Relaxed structures: P-3m1 Ti2O(01-11) on F-43m BAs(110)

2 cells of Ti2O(01-11) on 2 of BAs(110), with [2-1-10] along [1-1-2]; the film is strained by +5.0% and −4.2% in the plane and −0.1% along its normal. The learned potential PET-MAD placed the film on the substrate, for up to three pairs of terminations. DFT then relaxed up to 6 Å on each side of the interface, with the rest of the substrate held and the rest of the film rigid, and the same atoms of each slab alone.

The interface (28 As, 28 B, 12 O and 24 Ti atoms), relaxed in r2SCAN+rVV10:
92
Lattice="3.3803 4.7805 0 -3.3803 4.7805 0 0 0 50.4" pbc="T T F"
As -0.004 1.116 7.388
As -0.004 5.897 7.388
B -1.693 6.899 7.915
B 1.687 6.899 7.915
As -1.69 3.611 9.229
As 1.69 3.611 9.229
B -0.001 4.776 9.214
B -0.001 9.556 9.214
As 0.003 1.188 10.915
As 0.003 5.969 10.915
B -1.688 7.164 10.932
B 1.693 7.164 10.932
B 0 0 12.608
As -1.69 3.585 12.608
As 1.69 3.585 12.608
B 0 4.78 12.608
As 0 1.195 14.298
B -1.69 2.39 14.298
B 1.69 2.39 14.298
As 0 5.976 14.298
B 0 0 15.988
As -1.69 3.585 15.988
As 1.69 3.585 15.988
B 0 4.78 15.988
As 0 1.195 17.678
B -1.69 2.39 17.678
B 1.69 2.39 17.678
As 0 5.976 17.678
B 0 0 19.368
As -1.69 3.585 19.368
As 1.69 3.585 19.368
B 0 4.78 19.368
As 0 1.195 21.058
B -1.69 2.39 21.058
B 1.69 2.39 21.058
As 0 5.976 21.058
B 0 0 22.748
As -1.69 3.585 22.748
As 1.69 3.585 22.748
B 0 4.78 22.748
As 0 1.195 24.439
B -1.69 2.39 24.439
B 1.69 2.39 24.439
As 0 5.976 24.439
As -1.687 3.597 26.134
As 1.687 3.578 26.104
B 0.011 4.782 26.14
B 3.371 4.774 26.122
B 1.66 2.362 27.748
As -0.009 1.174 27.825
B -1.68 2.397 27.816
As 0.003 5.992 27.846
As 1.741 3.473 29.435
B 3.313 4.788 29.504
As -1.669 3.582 29.565
B 0.043 4.955 29.623
Ti 1.737 6.19 31.388
Ti 0.042 3.821 31.54
Ti -2.818 4.507 31.7
Ti -1.058 6.867 31.683
O 0.309 1.794 31.84
O 1.977 4.193 31.958
Ti 0.056 2.017 33.84
Ti 1.726 4.426 33.884
O -2.94 4.648 33.888
O -1.234 7.03 33.852
Ti 0.819 7.289 33.944
Ti -0.895 4.904 33.988
Ti -1.463 7.247 36.045
Ti -3.16 4.858 36.05
O -1.097 5.143 36.128
O 0.592 7.53 36.117
Ti -0.706 3.045 36.243
Ti 0.984 5.435 36.243
Ti -1.352 5.329 38.289
Ti 0.338 7.719 38.289
O -0.986 3.196 38.39
O 0.704 5.586 38.39
Ti -0.598 1.087 38.476
Ti 1.092 3.478 38.476
Ti -1.194 3.373 40.514
Ti 0.496 5.764 40.514
O -0.83 1.296 40.58
O 0.86 3.686 40.58
Ti -2.133 6.382 40.722
Ti -0.443 8.772 40.722
Ti -0.89 1.381 42.639
Ti 0.801 3.771 42.639
Ti -1.945 4.451 42.847
Ti -0.255 6.841 42.847
O 1.147 1.702 43.022
O 2.837 4.093 43.022

The strained slab of P-3m1 Ti2O(01-11) alone (12 O and 24 Ti atoms), relaxed in r2SCAN+rVV10:
36
Lattice="3.3803 4.7805 0 -3.3803 4.7805 0 0 0 25.6" pbc="T T F"
O 0.036 1.868 7.036
O 1.726 4.258 7.036
Ti -0.297 3.883 7.196
Ti 1.394 6.273 7.196
Ti -3.017 4.63 7.408
Ti -1.327 7.02 7.408
Ti -0.062 2.008 9.322
Ti 1.628 4.399 9.322
O -3.076 4.706 9.469
Ti -0.995 4.98 9.535
O -1.386 7.096 9.47
Ti 0.695 7.37 9.535
Ti -3.282 4.895 11.574
Ti -1.592 7.285 11.574
O -1.216 5.166 11.67
O 0.475 7.556 11.67
Ti -0.826 3.064 11.767
Ti 0.865 5.454 11.767
Ti -1.472 5.348 13.813
Ti 0.219 7.738 13.813
O -1.105 3.215 13.914
O 0.585 5.606 13.914
Ti -0.717 1.107 13.999
Ti 0.973 3.497 13.999
Ti -1.314 3.393 16.037
Ti 0.376 5.783 16.037
O 0.741 3.705 16.103
O 2.431 6.096 16.103
Ti 1.128 1.621 16.245
Ti 2.818 4.011 16.245
Ti 0.681 3.79 18.163
Ti 2.372 6.181 18.163
Ti -2.065 4.47 18.371
Ti -0.375 6.86 18.371
O 1.027 1.722 18.545
O 2.718 4.112 18.545
